Relaxed point defects in ZnGeO3 (C2/c)

Each is one defect in a periodic cell, named by the atoms that it adds and removes. Nearby atoms may have rearranged, and its site needn't be the most stable one. Unless it was free, the lattice is the bulk crystal's, which may come from another functional.

In in place of one Zn atom (Ge16InO48Zn15, charge +1), loosely relaxed in r2SCAN:
80
Lattice="-8.6462 0 -4.9563 2.2052 0 -10.1356 1.1026 -9.0716 -5.0678" pbc="T T T"
O -4.859 -6.754 -17.073
Zn -6.145 -8.194 -16.408
Zn -1.292 -6.932 -16.415
Ge -4.261 -5.376 -16.206
O -2.55 -5.336 -15.808
O -2.822 -8.449 -15.569
O -5.189 -5.155 -14.669
O -0.552 -6.835 -14.596
O -5.417 -2.309 -14.511
O -5.449 -8.252 -14.443
Ge -3.72 -8.217 -14.027
Zn -1.842 -5.381 -13.885
Ge 0.063 -8.218 -13.751
Zn -6.712 -0.841 -13.831
Ge -4.805 -3.695 -13.667
O 1.776 -8.259 -13.349
O -3.095 -3.735 -13.266
O -3.146 -6.831 -13.17
O 1.503 -5.181 -13.091
O -3.374 -0.62 -13.033
O -0.869 -8.441 -12.211
O -5.737 -3.935 -12.134
O -1.091 -2.232 -12.052
O -5.979 -6.78 -12.006
O -1.133 -5.35 -11.957
O -6.014 -0.812 -11.887
Ge 0.576 -5.405 -11.552
Ge -4.294 -0.846 -11.496
Zn -7.223 -2.47 -11.363
Zn -2.392 -6.927 -11.349
Zn -2.394 -3.69 -11.345
Zn 2.439 -2.467 -11.338
Ge -0.49 -0.845 -11.202
Ge -5.359 -5.404 -11.144
O 1.231 -0.81 -10.815
O 1.197 -6.781 -10.689
O -3.65 -5.35 -10.741
O 0.955 -3.932 -10.565
O -3.695 -2.231 -10.642
O -3.912 -8.44 -10.486
O -1.411 -0.619 -9.665
O -6.288 -5.181 -9.607
O -1.637 -6.832 -9.529
O -6.519 -2.354 -9.499
O -6.558 -8.259 -9.351
O -1.69 -3.733 -9.428
Ge 0.021 -3.695 -9.033
Ge -4.845 -8.219 -8.947
Zn 1.925 -6.593 -8.866
Zn -7.816 -6.654 -8.762
Zn -2.939 -5.381 -8.817
Zn -2.94 -2.135 -8.831
Ge -1.066 -8.218 -8.671
Ge -5.903 -3.732 -8.608
O 0.663 -8.251 -8.255
O -4.197 -3.729 -8.209
O 0.635 -2.309 -8.19
O -4.23 -6.835 -8.103
O 0.402 -5.154 -8.029
O -4.522 -0.63 -7.973
O -1.962 -8.449 -7.129
O -6.837 -3.91 -7.074
O -2.218 -2.227 -7.004
O -2.237 -5.335 -6.89
O -7.109 -0.819 -6.774
Ge -0.527 -5.376 -6.492
Ge -5.376 -0.839 -6.394
Zn 1.36 -8.189 -6.289
Zn -3.497 -3.692 -6.278
Ge -1.614 -0.839 -6.168
O 0.121 -0.823 -5.789
O 0.073 -6.754 -5.625
O -4.773 -2.227 -5.555
O -0.153 -3.91 -5.49
O -2.468 -0.631 -4.589
O -2.793 -3.73 -4.351
Ge -1.086 -3.732 -3.955
In 0.828 -0.841 -3.801
Zn -4.052 -2.139 -3.727
O -0.472 -2.354 -3.065
